Relaxed structures: P63/mmc Pt2B(0001) on R-3m MgCN2(11-20)

10 cells of Pt2B(0001) on 3 of MgCN2(11-20), with [11-20] along [2-201]; the film is strained by +4.2% and +2.8% in the plane and −2.9% along its normal. The learned potential PET-MAD placed the film on the substrate, for up to three pairs of terminations. DFT then relaxed up to 6 Å on each side of the interface, with the rest of the substrate held and the rest of the film rigid, and the same atoms of each slab alone.

The interface (30 B, 36 C, 36 Mg, 72 N and 60 Pt atoms), relaxed in r2SCAN+rVV10:
234
Lattice="2.9876 5.2188 0 -12.2049 5.2188 0 0 0 46.08" pbc="T T F"
N -1.491 0.653 6.585
N -5.638 4.565 6.588
N -0.574 4.565 6.588
C -9.666 5.218 6.556
C -4.602 5.218 6.556
C 0.462 5.218 6.556
N -8.632 5.872 6.585
N -3.567 5.872 6.585
N -7.715 9.784 6.588
Mg -6.095 2.61 6.842
Mg -1.031 2.61 6.842
Mg -8.171 7.829 6.842
Mg -12.197 5.219 8.113
Mg -7.133 5.219 8.113
Mg -2.069 5.219 8.113
N -4.67 2.094 8.271
N 0.394 2.094 8.271
C -3.567 2.608 8.262
N -2.465 3.123 8.264
N -6.747 7.313 8.271
C -10.708 7.827 8.262
C -5.644 7.827 8.262
N -9.606 8.342 8.264
N -4.542 8.342 8.264
Mg -6.098 2.611 9.903
Mg -1.034 2.611 9.903
N -10.803 4.75 9.852
N -5.739 4.75 9.852
N -0.675 4.75 9.852
C -9.674 5.218 9.854
C -4.61 5.218 9.854
C 0.454 5.218 9.854
N -8.545 5.687 9.853
N -3.481 5.687 9.853
N 1.583 5.687 9.853
Mg -8.175 7.83 9.903
Mg 0 0 11.486
N -4.709 2.156 11.486
N 0.355 2.156 11.486
C -3.57 2.609 11.486
C 1.494 2.609 11.486
N -2.432 3.063 11.486
Mg -7.141 5.219 11.486
Mg -2.077 5.219 11.486
N -6.786 7.375 11.486
C -5.647 7.828 11.486
N -9.572 8.281 11.486
N -4.508 8.281 11.486
Mg -6.103 2.609 13.108
Mg -1.038 2.609 13.108
N -10.812 4.766 13.108
N -5.747 4.766 13.108
N -0.683 4.766 13.108
C -9.673 5.219 13.108
C -4.609 5.219 13.108
C 0.456 5.219 13.108
N -8.534 5.672 13.108
N -3.47 5.672 13.108
N 1.594 5.672 13.108
Mg -8.179 7.828 13.108
Mg 0 0 14.729
N -4.709 2.156 14.729
N 0.355 2.156 14.729
C -3.57 2.609 14.729
C 1.494 2.609 14.729
N -2.432 3.063 14.729
Mg -7.141 5.219 14.729
Mg -2.077 5.219 14.729
N -6.786 7.375 14.729
C -5.647 7.828 14.729
N -9.572 8.281 14.729
N -4.508 8.281 14.729
Mg -6.103 2.609 16.351
Mg -1.038 2.609 16.351
N -10.812 4.766 16.351
N -5.747 4.766 16.351
N -0.683 4.766 16.351
C -9.673 5.219 16.351
C -4.609 5.219 16.351
C 0.456 5.219 16.351
N -8.534 5.672 16.351
N -3.47 5.672 16.351
N 1.594 5.672 16.351
Mg -8.179 7.828 16.351
Mg 0 0 17.972
N -4.709 2.156 17.972
N 0.355 2.156 17.972
C -3.57 2.609 17.972
C 1.494 2.609 17.972
N -2.432 3.063 17.972
Mg -7.141 5.219 17.972
Mg -2.077 5.219 17.972
N -6.786 7.375 17.972
C -5.647 7.828 17.972
N -9.572 8.281 17.972
N -4.508 8.281 17.972
N -5.704 4.782 19.548
Mg -6.062 2.635 19.619
Mg -1.025 2.656 19.627
N -10.808 4.816 19.569
N -0.663 4.799 19.595
C -4.572 5.241 19.604
C -9.665 5.252 19.584
C 0.469 5.261 19.623
N -8.524 5.691 19.601
Mg -8.166 7.867 19.569
N -3.439 5.699 19.658
N 1.601 5.724 19.65
N -6.704 7.449 21.056
Mg 0.048 0.099 21.226
N -4.621 2.227 21.231
N 0.407 2.255 21.227
C 1.545 2.702 21.242
Mg -7.054 5.288 21.166
C -5.574 7.897 21.164
C -3.49 2.693 21.286
N -2.358 3.158 21.341
Mg -1.995 5.308 21.273
N -4.439 8.344 21.281
N -9.524 8.375 21.258
N -5.592 4.841 22.746
N -10.689 4.903 22.759
C -9.551 5.344 22.768
N -8.418 5.79 22.782
Mg -8.036 7.952 22.752
Mg -6.018 2.745 22.916
N -0.538 4.951 22.908
C -4.48 5.331 22.857
N -1.234 0.591 22.986
Mg -0.872 2.77 22.958
C 0.608 5.381 22.955
N -3.362 5.822 22.958
N -6.486 7.373 23.954
C -5.504 7.985 24.249
Mg -6.991 5.396 24.305
N 0.743 2.423 24.409
Mg -11.898 5.425 24.436
N -4.609 2.458 24.509
C -3.44 2.837 24.52
N -2.265 3.218 24.53
Mg -1.941 5.425 24.511
C -10.307 8.051 24.53
N -7.444 3.365 24.557
N -9.127 8.437 24.552
Pt -8.421 8.34 26.64
Pt 0.765 2.941 26.694
Pt -4.962 3.025 26.717
Pt -2.054 3.116 26.729
Pt -4.884 8.4 26.7
Pt -9.749 5.652 26.849
Pt -0.625 0.433 26.934
Pt -0.531 5.643 26.909
Pt -3.482 5.702 26.893
Pt -6.551 5.778 26.928
B -6.631 9.08 27.864
B -6.511 4.056 28.134
B -8.166 6.565 28.088
B -3.574 4.023 28.175
B -0.513 3.961 28.166
B -11.195 6.48 28.194
B -5.055 6.656 28.16
B -9.664 9.206 28.209
B -2.044 1.342 28.291
B -2.046 6.527 28.261
Pt -8.03 8.348 29.292
Pt -5.132 8.447 29.346
Pt -5.089 3.114 29.38
Pt -2.053 3.135 29.384
Pt 1.066 3.072 29.352
Pt -0.447 0.479 29.605
Pt -0.546 5.687 29.6
Pt -9.58 5.774 29.556
Pt -6.628 5.757 29.601
Pt -3.67 5.774 29.581
Pt -2.091 1.381 31.794
Pt -6.674 3.99 31.794
Pt -3.636 3.99 31.794
Pt -0.597 3.99 31.794
Pt -11.257 6.599 31.794
Pt -8.219 6.599 31.794
Pt -5.18 6.599 31.794
Pt -2.142 6.599 31.794
Pt -9.764 9.209 31.794
Pt -6.725 9.209 31.794
B -0.568 0.516 33.137
B -5.151 3.125 33.137
B -2.113 3.125 33.137
B 0.926 3.125 33.137
B -9.735 5.735 33.137
B -6.696 5.735 33.137
B -3.658 5.735 33.137
B -0.619 5.735 33.137
B -8.241 8.344 33.137
B -5.202 8.344 33.137
Pt -2.088 1.379 34.48
Pt -6.672 3.989 34.48
Pt -3.633 3.989 34.48
Pt -0.595 3.989 34.48
Pt -11.255 6.598 34.48
Pt -8.216 6.598 34.48
Pt -5.178 6.598 34.48
Pt -2.139 6.598 34.48
Pt -9.761 9.208 34.48
Pt -6.722 9.208 34.48
Pt -0.577 0.516 36.772
Pt -5.16 3.126 36.772
Pt -2.121 3.126 36.772
Pt 0.917 3.126 36.772
Pt -9.743 5.735 36.772
Pt -6.705 5.735 36.772
Pt -3.666 5.735 36.772
Pt -0.628 5.735 36.772
Pt -8.249 8.345 36.772
Pt -5.211 8.345 36.772
B -2.099 1.376 38.199
B -6.682 3.986 38.199
B -3.644 3.986 38.199
B -0.605 3.986 38.199
B -11.266 6.595 38.199
B -8.227 6.595 38.199
B -5.189 6.595 38.199
B -2.15 6.595 38.199
B -9.772 9.204 38.199
B -6.733 9.205 38.199
Pt -0.585 0.509 39.458
Pt -5.168 3.119 39.458
Pt -2.129 3.119 39.458
Pt 0.909 3.119 39.458
Pt -9.751 5.728 39.458
Pt -6.712 5.728 39.458
Pt -3.674 5.728 39.458
Pt -0.635 5.728 39.458
Pt -8.257 8.338 39.458
Pt -5.219 8.338 39.458

The strained slab of P63/mmc Pt2B(0001) alone (30 B and 60 Pt atoms), relaxed in r2SCAN+rVV10:
90
Lattice="2.9876 5.2188 0 -12.2049 5.2188 0 0 0 25.92" pbc="T T F"
Pt -0.536 0.804 6.612
Pt -5.12 3.414 6.612
Pt -2.081 3.414 6.612
Pt 0.957 3.414 6.612
Pt -9.703 6.023 6.612
Pt -6.664 6.023 6.612
Pt -3.626 6.023 6.612
Pt -0.587 6.023 6.612
Pt -8.209 8.633 6.612
Pt -5.171 8.633 6.612
B -2.057 1.664 7.895
B -9.678 4.274 7.895
B -6.64 4.274 7.895
B -3.601 4.274 7.895
B -0.563 4.274 7.895
B -11.223 6.883 7.895
B -8.185 6.883 7.895
B -5.146 6.883 7.895
B -2.108 6.883 7.895
B -9.729 9.492 7.895
Pt -0.537 0.801 9.323
Pt -5.12 3.41 9.323
Pt -2.082 3.41 9.323
Pt 0.957 3.41 9.323
Pt -9.704 6.019 9.323
Pt -6.665 6.019 9.323
Pt -3.627 6.019 9.323
Pt -0.588 6.019 9.323
Pt -8.21 8.629 9.323
Pt -5.171 8.629 9.323
Pt -2.06 1.678 11.616
Pt -9.681 4.287 11.616
Pt -6.643 4.287 11.616
Pt -3.604 4.287 11.616
Pt -0.566 4.287 11.616
Pt -11.226 6.897 11.616
Pt -8.188 6.897 11.616
Pt -5.149 6.897 11.616
Pt -2.111 6.897 11.616
Pt -9.732 9.506 11.616
B -0.537 0.813 12.959
B -5.12 3.423 12.959
B -2.082 3.423 12.959
B 0.957 3.423 12.959
B -9.703 6.032 12.959
B -6.665 6.032 12.959
B -3.626 6.032 12.959
B -0.588 6.032 12.959
B -8.21 8.642 12.959
B -5.171 8.642 12.959
Pt -2.057 1.677 14.302
Pt -9.679 4.286 14.302
Pt -6.64 4.286 14.302
Pt -3.602 4.286 14.302
Pt -0.563 4.286 14.302
Pt -11.223 6.896 14.302
Pt -8.185 6.896 14.302
Pt -5.146 6.896 14.302
Pt -2.108 6.896 14.302
Pt -9.73 9.505 14.302
Pt -0.545 0.814 16.595
Pt -5.128 3.423 16.595
Pt -2.09 3.423 16.595
Pt 0.949 3.423 16.595
Pt -9.712 6.033 16.595
Pt -6.673 6.033 16.595
Pt -3.635 6.033 16.595
Pt -0.596 6.033 16.595
Pt -8.218 8.642 16.595
Pt -5.179 8.642 16.595
B -2.068 1.674 18.021
B -9.689 4.283 18.021
B -6.651 4.283 18.021
B -3.612 4.283 18.021
B -0.574 4.283 18.021
B -11.234 6.893 18.021
B -8.196 6.893 18.021
B -5.157 6.893 18.021
B -2.119 6.893 18.021
B -9.74 9.502 18.021
Pt -0.553 0.807 19.28
Pt -5.136 3.416 19.28
Pt -2.098 3.416 19.28
Pt 0.941 3.416 19.28
Pt -9.72 6.026 19.28
Pt -6.681 6.026 19.28
Pt -3.643 6.026 19.28
Pt -0.604 6.026 19.28
Pt -8.226 8.635 19.28
Pt -5.187 8.635 19.28
